Relaxed structures from a DFT study of the Zr vacancy on Si/Zr-terminated CrB-type ZrSi(001)

They can include metastable forms and reference structures, such as a clean host or a free molecule. Learned potentials proposed many of the starting structures, and made any amorphous part.

A slab (Si30Zr29), relaxed in r2SCAN with the first 30 atoms held:
59
Lattice="9.4224 4.9724 0 0 9.9448 0 0 0 24" pbc="T T F"
Zr 1.884 3.529 6.5
Zr 5.653 3.529 6.5
Si 0 5.748 6.5
Si 3.769 5.748 6.5
Si 7.538 5.748 6.5
Zr 0 8.502 6.5
Zr 3.769 8.502 6.5
Zr 7.538 8.502 6.5
Si 1.884 10.72 6.5
Si 5.653 10.72 6.5
Zr 0 1.443 8.38
Si 0 4.197 8.38
Si 3.769 4.197 8.38
Si 7.538 4.197 8.38
Zr 1.885 6.416 8.38
Zr 5.653 6.416 8.38
Si 1.885 9.17 8.38
Si 5.653 9.17 8.38
Zr 3.769 11.388 8.38
Zr 7.538 11.388 8.38
Zr 1.884 3.529 10.26
Zr 5.653 3.529 10.26
Si 0 5.748 10.26
Si 3.769 5.748 10.26
Si 7.538 5.748 10.26
Zr 0 8.502 10.26
Zr 3.769 8.502 10.26
Zr 7.538 8.502 10.26
Si 1.884 10.72 10.26
Si 5.653 10.72 10.26
Si 0.015 4.186 12.146
Si 3.769 4.175 12.146
Si 7.523 4.186 12.146
Zr 1.88 6.417 12.15
Zr 5.657 6.418 12.15
Zr 3.769 11.368 12.136
Zr 0.013 1.418 12.157
Si 1.872 9.191 12.158
Si 5.666 9.191 12.158
Zr 7.525 11.363 12.157
Si 7.547 5.737 14.019
Si 3.769 5.794 13.996
Zr 3.769 8.514 14.032
Zr 7.571 8.492 14.031
Si 9.413 10.709 14.019
Zr 9.389 13.464 14.031
Zr 1.909 3.564 14.058
Zr 5.629 3.564 14.058
Si 2.003 10.727 14.127
Si 5.534 10.727 14.127
Zr 0.01 1.386 15.799
Zr 1.88 6.426 15.778
Zr 5.658 6.426 15.779
Zr 7.527 11.331 15.8
Si 3.769 4.444 15.92
Si 0.029 4.318 15.975
Si 7.509 4.318 15.975
Si 1.811 9.234 15.953
Si 5.726 9.234 15.954

A slab (Si30Zr29), relaxed in r2SCAN with the first 30 atoms held:
59
Lattice="9.4224 4.9724 0 0 9.9448 0 0 0 24" pbc="T T F"
Zr 1.884 3.529 6.5
Zr 5.653 3.529 6.5
Si 0 5.748 6.5
Si 3.769 5.748 6.5
Si 7.538 5.748 6.5
Zr 0 8.502 6.5
Zr 3.769 8.502 6.5
Zr 7.538 8.502 6.5
Si 1.884 10.72 6.5
Si 5.653 10.72 6.5
Zr 0 1.443 8.38
Si 0 4.197 8.38
Si 3.769 4.197 8.38
Si 7.538 4.197 8.38
Zr 1.885 6.416 8.38
Zr 5.653 6.416 8.38
Si 1.885 9.17 8.38
Si 5.653 9.17 8.38
Zr 3.769 11.388 8.38
Zr 7.538 11.388 8.38
Zr 1.884 3.529 10.26
Zr 5.653 3.529 10.26
Si 0 5.748 10.26
Si 3.769 5.748 10.26
Si 7.538 5.748 10.26
Zr 0 8.502 10.26
Zr 3.769 8.502 10.26
Zr 7.538 8.502 10.26
Si 1.884 10.72 10.26
Si 5.653 10.72 10.26
Si 3.753 4.172 12.139
Si 5.674 9.152 12.142
Zr 3.763 11.372 12.132
Zr 0 1.425 12.151
Si 7.526 4.21 12.165
Zr 1.881 6.415 12.159
Zr 5.661 6.384 12.153
Si 1.889 9.195 12.157
Si 9.418 9.157 12.16
Zr 7.534 11.387 12.165
Zr 5.627 3.486 14.033
Si 3.779 5.682 14.007
Si 0.031 5.815 14.036
Zr 3.784 8.492 13.979
Si 5.641 10.683 14.019
Zr 9.408 13.512 14.01
Zr 1.85 3.543 14.056
Zr 7.554 8.533 14.081
Si 1.835 10.695 14.079
Si 7.612 5.749 14.154
Zr 3.763 11.185 15.807
Zr 7.515 11.375 15.799
Si 0.01 4.435 15.929
Zr 2.015 6.386 15.866
Zr 5.576 6.372 15.877
Si 3.745 4.239 15.951
Si 7.489 4.222 15.955
Si 5.738 9.199 16.047
Si 3.676 8.415 16.769

A slab (Si30Zr29), relaxed in r2SCAN with the first 30 atoms held:
59
Lattice="9.4224 4.9724 0 0 9.9448 0 0 0 24" pbc="T T F"
Zr 1.884 3.529 6.5
Zr 5.653 3.529 6.5
Si 0 5.748 6.5
Si 3.769 5.748 6.5
Si 7.538 5.748 6.5
Zr 0 8.502 6.5
Zr 3.769 8.502 6.5
Zr 7.538 8.502 6.5
Si 1.884 10.72 6.5
Si 5.653 10.72 6.5
Zr 0 1.443 8.38
Si 0 4.197 8.38
Si 3.769 4.197 8.38
Si 7.538 4.197 8.38
Zr 1.885 6.416 8.38
Zr 5.653 6.416 8.38
Si 1.885 9.17 8.38
Si 5.653 9.17 8.38
Zr 3.769 11.388 8.38
Zr 7.538 11.388 8.38
Zr 1.884 3.529 10.26
Zr 5.653 3.529 10.26
Si 0 5.748 10.26
Si 3.769 5.748 10.26
Si 7.538 5.748 10.26
Zr 0 8.502 10.26
Zr 3.769 8.502 10.26
Zr 7.538 8.502 10.26
Si 1.884 10.72 10.26
Si 5.653 10.72 10.26
Si 3.775 4.157 12.138
Si 7.548 4.181 12.148
Zr 5.667 6.41 12.143
Zr 9.42 6.404 12.136
Zr 3.758 11.371 12.15
Zr 1.884 6.412 12.155
Si 1.865 9.195 12.159
Si 5.663 9.188 12.161
Si 9.421 9.176 12.159
Zr 7.538 11.362 12.17
Zr 1.902 3.532 14.034
Zr 5.675 3.526 14.043
Si 3.792 5.732 13.969
Si 7.52 5.734 14.012
Zr 0.005 8.52 14.033
Zr 3.765 8.508 13.998
Si 0.038 5.752 14.061
Zr 7.524 8.501 14.074
Si 1.9 10.688 14.106
Si 5.546 10.722 14.124
Zr 9.385 6.431 15.741
Zr 5.638 6.367 15.835
Zr 7.543 11.338 15.814
Si 3.8 4.326 15.858
Zr 2.027 6.352 15.862
Si 0.016 4.301 15.973
Si 7.632 4.291 15.98
Si 5.683 9.24 16.036
Si 3.755 8.184 16.737

A slab (Si30Zr29), relaxed in r2SCAN with the first 30 atoms held:
59
Lattice="9.4224 4.9724 0 0 9.9448 0 0 0 24" pbc="T T F"
Zr 1.884 3.529 6.5
Zr 5.653 3.529 6.5
Si 0 5.748 6.5
Si 3.769 5.748 6.5
Si 7.538 5.748 6.5
Zr 0 8.502 6.5
Zr 3.769 8.502 6.5
Zr 7.538 8.502 6.5
Si 1.884 10.72 6.5
Si 5.653 10.72 6.5
Zr 0 1.443 8.38
Si 0 4.197 8.38
Si 3.769 4.197 8.38
Si 7.538 4.197 8.38
Zr 1.885 6.416 8.38
Zr 5.653 6.416 8.38
Si 1.885 9.17 8.38
Si 5.653 9.17 8.38
Zr 3.769 11.388 8.38
Zr 7.538 11.388 8.38
Zr 1.884 3.529 10.26
Zr 5.653 3.529 10.26
Si 0 5.748 10.26
Si 3.769 5.748 10.26
Si 7.538 5.748 10.26
Zr 0 8.502 10.26
Zr 3.769 8.502 10.26
Zr 7.538 8.502 10.26
Si 1.884 10.72 10.26
Si 5.653 10.72 10.26
Zr 1.89 6.407 12.147
Zr 9.42 6.398 12.136
Si 1.877 9.186 12.132
Zr 3.768 11.366 12.139
Si 0.005 4.163 12.157
Si 3.773 4.16 12.155
Si 7.517 4.225 12.152
Zr 5.668 6.409 12.156
Si 5.668 9.189 12.169
Zr 7.526 11.375 12.162
Si 0.02 5.753 14.005
Si 3.785 5.771 13.976
Zr 3.739 8.549 14.005
Zr 9.412 13.444 13.964
Zr 1.885 3.545 14.074
Zr 5.679 3.57 14.071
Si 7.622 5.769 14.141
Zr 7.543 8.54 14.079
Si 1.877 10.666 14.079
Si 5.558 10.753 14.12
Zr 1.955 6.43 15.828
Zr 7.569 11.368 15.82
Si 0.025 4.412 15.923
Si 3.774 4.375 15.87
Zr 5.571 6.405 15.888
Si 7.667 4.295 16.014
Si 5.684 9.277 16.027
Zr 1.268 9.525 16.353
Si 3.659 8.319 16.791

A slab (Si30Zr29), relaxed in r2SCAN with the first 30 atoms held:
59
Lattice="9.4224 4.9724 0 0 9.9448 0 0 0 24" pbc="T T F"
Zr 1.884 3.529 6.5
Zr 5.653 3.529 6.5
Si 0 5.748 6.5
Si 3.769 5.748 6.5
Si 7.538 5.748 6.5
Zr 0 8.502 6.5
Zr 3.769 8.502 6.5
Zr 7.538 8.502 6.5
Si 1.884 10.72 6.5
Si 5.653 10.72 6.5
Zr 0 1.443 8.38
Si 0 4.197 8.38
Si 3.769 4.197 8.38
Si 7.538 4.197 8.38
Zr 1.885 6.416 8.38
Zr 5.653 6.416 8.38
Si 1.885 9.17 8.38
Si 5.653 9.17 8.38
Zr 3.769 11.388 8.38
Zr 7.538 11.388 8.38
Zr 1.884 3.529 10.26
Zr 5.653 3.529 10.26
Si 0 5.748 10.26
Si 3.769 5.748 10.26
Si 7.538 5.748 10.26
Zr 0 8.502 10.26
Zr 3.769 8.502 10.26
Zr 7.538 8.502 10.26
Si 1.884 10.72 10.26
Si 5.653 10.72 10.26
Si 3.747 4.18 12.122
Si 7.56 4.18 12.122
Zr 3.766 11.361 12.135
Zr 7.541 11.361 12.135
Zr 0.014 1.417 12.172
Si 0.017 4.195 12.168
Zr 1.87 6.39 12.172
Zr 5.653 6.442 12.155
Si 1.868 9.168 12.169
Si 5.653 9.199 12.173
Zr 5.654 3.612 13.915
Zr 1.943 3.524 14.033
Si 3.773 5.747 14.023
Si 7.534 5.747 14.023
Zr 9.364 13.468 14.034
Zr 3.763 8.499 14.062
Zr 7.544 8.499 14.061
Si 1.99 10.693 14.13
Si 9.317 10.694 14.13
Si 5.654 10.757 14.114
Zr 0.007 1.374 15.812
Zr 1.878 6.346 15.812
Zr 5.654 6.479 15.77
Si 0.124 4.215 15.977
Si 3.861 4.349 16.017
Si 7.446 4.349 16.017
Si 1.761 9.187 15.977
Si 5.655 9.355 16.03
Zr 5.654 12.263 16.458
